Relaxed structures: Im-3m Ta(111) on Fm-3m HfO2(111)

4 cells of Ta(111) on 7 of HfO2(111), with [1-10] along [2-31]; the film is strained by +1.2% and +1.2% in the plane and −1.1% along its normal. The learned potential PET-MAD placed the film on the substrate, for up to three pairs of terminations. DFT then relaxed up to 6 Å on each side of the interface, with the rest of the substrate held and the rest of the film rigid, and the same atoms of each slab alone.

The strained slab of Im-3m Ta(111) alone (Ta52), relaxed in r2SCAN+rVV10:
52
Lattice="-1.7812 9.2553 0 -7.1247 -6.1702 0 0 0 24" pbc="T T F"
Ta -4.467 -3.656 6.711
Ta -0.905 -0.571 6.711
Ta -5.358 0.972 6.711
Ta -1.795 4.057 6.711
Ta -7.14 -4.173 7.415
Ta -3.578 -1.088 7.415
Ta -8.031 0.454 7.416
Ta -4.468 3.539 7.416
Ta -6.25 -1.604 8.159
Ta -2.688 1.481 8.159
Ta -7.14 3.023 8.159
Ta -3.578 6.108 8.159
Ta -4.464 -3.647 9.266
Ta -0.901 -0.562 9.266
Ta -5.354 0.98 9.266
Ta -1.792 4.065 9.266
Ta -7.134 -4.157 10.165
Ta -3.571 -1.072 10.165
Ta -8.024 0.47 10.165
Ta -4.462 3.556 10.165
Ta -6.238 -1.573 11.06
Ta -2.676 1.512 11.06
Ta -7.129 3.055 11.06
Ta -3.567 6.14 11.06
Ta -4.449 -3.605 11.996
Ta -0.887 -0.52 11.996
Ta -5.339 1.023 11.996
Ta -1.777 4.108 11.996
Ta -7.119 -4.119 12.947
Ta -3.557 -1.034 12.947
Ta -8.01 0.509 12.947
Ta -4.448 3.594 12.947
Ta -6.227 -1.549 13.892
Ta -2.665 1.536 13.892
Ta -7.118 3.079 13.892
Ta -3.555 6.164 13.892
Ta -4.444 -3.605 14.784
Ta -0.881 -0.519 14.784
Ta -5.334 1.023 14.784
Ta -1.772 4.108 14.784
Ta -7.111 -4.122 15.892
Ta -3.549 -1.037 15.892
Ta -8.002 0.506 15.892
Ta -4.439 3.591 15.892
Ta -6.221 -1.553 16.617
Ta -2.658 1.532 16.617
Ta -7.111 3.075 16.617
Ta -3.549 6.16 16.617
Ta -4.44 -3.606 17.35
Ta -0.877 -0.521 17.35
Ta -5.33 1.022 17.35
Ta -1.768 4.107 17.35
